Relaxed structures from a DFT study of these cases:
- (dimethylamino)trimethylsilane adsorbed on bare WC(0001), ending in W
- the reaction SiMe3(NMe2) → C5H14NSi* + H* (by C-H scission; SiMe3(NMe2) = (dimethylamino)trimethylsilane) on bare WC(0001), ending in W
- the reaction SiMe3(NMe2) → SiMe3* + NMe2* (SiMe3(NMe2) = (dimethylamino)trimethylsilane) on bare WC(0001), ending in W
- the reaction SiMe3(NMe2) → SiC4H12N* + CH3* (SiMe3(NMe2) = (dimethylamino)trimethylsilane) on bare WC(0001), ending in W

They can include metastable forms and reference structures, such as a clean host or a free molecule. Learned potentials proposed many of the starting structures, and made any amorphous part.

A slab (C41H15NSiW48), relaxed in r2SCAN+rVV10 with the first 36 atoms held:
106
Lattice="10.0706 0 0 -5.0353 8.7213 0 0 0 30" pbc="T T F"
W 0 0 6
W 5.035 0 6
W 2.518 1.454 6
W 7.553 1.454 6
W 0 2.907 6
W 5.035 2.907 6
W -2.518 4.361 6
W 2.518 4.361 6
W 0 5.814 6
W 5.035 5.814 6
W -2.518 7.268 6
W 2.518 7.268 6
C 1.678 0 7.416
C 6.714 0 7.416
C -0.839 1.454 7.416
C 4.196 1.454 7.416
C 1.678 2.907 7.416
C 6.714 2.907 7.416
C -0.839 4.361 7.416
C 4.196 4.361 7.416
C -3.357 5.814 7.416
C 1.678 5.814 7.416
C -0.839 7.268 7.416
C 4.196 7.268 7.416
W 0 0 8.833
W 5.035 0 8.833
W 2.518 1.454 8.833
W 7.553 1.454 8.833
W 0 2.907 8.833
W 5.035 2.907 8.833
W -2.518 4.361 8.833
W 2.518 4.361 8.833
W 0 5.814 8.833
W 5.035 5.814 8.833
W -2.518 7.268 8.833
W 2.518 7.268 8.833
C 1.68 0.002 10.254
C 6.715 0 10.252
C -0.836 1.458 10.26
C 4.192 1.453 10.254
C 1.676 2.91 10.264
C 6.715 2.909 10.253
C -0.836 4.359 10.263
C 4.192 4.36 10.256
C -3.356 5.812 10.254
C 1.678 5.811 10.262
C -0.838 7.264 10.255
C 4.195 7.269 10.253
W 0.002 0.001 11.664
W 2.514 1.459 11.671
W 7.552 1.455 11.663
W 0.003 2.913 11.688
W 5.031 2.907 11.661
W -2.511 4.36 11.67
W 2.513 4.362 11.679
W 0.002 5.811 11.676
W 5.034 5.814 11.659
W -2.515 7.265 11.662
W 2.516 7.265 11.665
W 0 8.719 11.659
C 1.688 0 13.097
C 9.225 1.442 13.111
C 4.192 1.451 13.096
C 1.687 2.921 13.145
C 6.71 2.913 13.094
C -0.829 4.381 13.145
C 4.194 4.364 13.097
C -3.354 5.812 13.094
C 1.669 5.808 13.14
C -0.831 7.258 13.1
C 4.193 7.267 13.092
C 1.678 8.719 13.089
W 5.03 0.008 14.431
W 5.047 2.908 14.441
W 5.045 5.811 14.432
W -2.522 7.28 14.441
W 2.527 7.281 14.435
W 2.542 1.426 14.46
W 7.525 1.443 14.458
W -0.003 2.906 14.513
W 2.554 4.37 14.525
W 7.513 4.367 14.454
W -0.005 5.856 14.548
W 5.041 8.693 14.462
C 9.152 1.322 16.034
H 9.675 0.461 16.539
H 8.136 1.348 16.526
H -0.403 2.226 16.452
H 3.528 4.548 16.472
Si 0.853 4.293 16.659
N 0.069 5.937 16.836
H 1.862 7.054 16.991
H -1.86 5.111 17.145
C 2.68 4.415 17.188
H -1.768 6.876 17.243
H 0.373 7.977 17.252
C 0.861 7.012 17.435
C -1.246 5.943 17.495
H 2.912 3.484 17.709
H 2.788 5.261 17.87
C 0.226 3.389 18.215
H 0.711 2.414 18.307
H -0.854 3.246 18.256
H 0.964 6.864 18.52
H -1.137 5.876 18.585
H 0.527 3.993 19.078
